Relaxed structures: F-43m SiC(110) on P42/mnm GeO2(110)

4 cells of SiC(110) on 3 of GeO2(110), with [1-10] along [1-10]; the film is strained by +1.1% and −0.9% in the plane and +0.3% along its normal. The learned potential PET-MAD placed the film on the substrate, for up to three pairs of terminations. DFT then relaxed up to 6 Å on each side of the interface, with the rest of the substrate held and the rest of the film rigid, and the same atoms of each slab alone.

The strained slab of F-43m SiC(110) alone (48 C and 48 Si atoms), relaxed in r2SCAN+rVV10:
96
Lattice="0 6.2219 0 -8.6258 0 0 0 0 30.24" pbc="T T F"
C -7.818 1.561 6.646
C -3.506 1.561 6.646
C -7.819 4.672 6.645
C -3.506 4.672 6.646
Si -6.986 0.006 6.871
Si -2.672 0.006 6.871
Si -6.985 3.117 6.871
Si -2.673 3.117 6.871
Si -4.619 1.561 8.126
Si -0.307 1.561 8.125
Si -4.62 4.672 8.125
Si -0.306 4.672 8.125
C -5.671 0.006 8.164
C -1.358 0.005 8.165
C -5.671 3.116 8.165
C -1.358 3.116 8.164
Si -6.786 0.005 9.734
Si -2.473 0.005 9.734
C -7.862 1.561 9.718
C -3.549 1.561 9.719
Si -6.786 3.116 9.734
Si -2.473 3.117 9.734
C -7.862 4.672 9.718
C -3.55 4.672 9.718
C -5.694 0.005 11.265
C -1.381 0.004 11.265
Si -4.619 1.56 11.26
Si -0.305 1.56 11.26
C -5.694 3.115 11.265
C -1.381 3.115 11.265
Si -4.619 4.671 11.26
Si -0.305 4.671 11.26
Si -6.779 0.005 12.806
Si -2.466 0.005 12.806
C -7.853 1.56 12.806
C -3.54 1.56 12.806
Si -6.779 3.116 12.806
Si -2.466 3.116 12.806
C -7.853 4.671 12.806
C -3.54 4.671 12.806
C -5.697 0.005 14.349
C -1.384 0.005 14.349
Si -4.622 1.56 14.349
Si -0.309 1.56 14.349
C -5.697 3.115 14.349
C -1.384 3.115 14.349
Si -4.622 4.671 14.349
Si -0.309 4.671 14.349
Si -6.779 0.005 15.892
Si -2.466 0.005 15.892
C -7.853 1.56 15.892
C -3.54 1.56 15.892
Si -6.779 3.116 15.892
Si -2.466 3.116 15.892
C -7.853 4.671 15.892
C -3.54 4.671 15.892
C -5.697 0.005 17.435
C -1.384 0.005 17.435
Si -4.622 1.56 17.435
Si -0.309 1.56 17.435
C -5.697 3.115 17.435
C -1.384 3.115 17.435
Si -4.622 4.671 17.435
Si -0.309 4.671 17.435
Si -6.777 0.005 18.976
Si -2.464 0.005 18.976
C -7.849 1.56 18.972
C -3.537 1.56 18.972
Si -6.777 3.116 18.976
Si -2.464 3.116 18.976
C -7.849 4.671 18.972
C -3.537 4.671 18.972
C -5.701 0.003 20.52
C -1.388 0.003 20.52
Si -4.624 1.559 20.492
Si -0.311 1.559 20.492
C -5.701 3.114 20.52
C -1.388 3.114 20.52
Si -4.624 4.67 20.492
Si -0.311 4.67 20.492
Si -6.778 0.003 22.102
Si -2.465 0.003 22.102
C -7.825 1.559 22.068
C -3.512 1.559 22.068
Si -6.778 3.114 22.102
Si -2.465 3.114 22.102
C -7.825 4.67 22.068
C -3.512 4.67 22.068
Si -4.846 1.561 23.346
Si -0.533 1.561 23.346
Si -4.846 4.672 23.346
Si -0.533 4.672 23.346
C -5.653 0.003 23.577
C -1.34 0.003 23.577
C -5.653 3.114 23.577
C -1.34 3.114 23.577
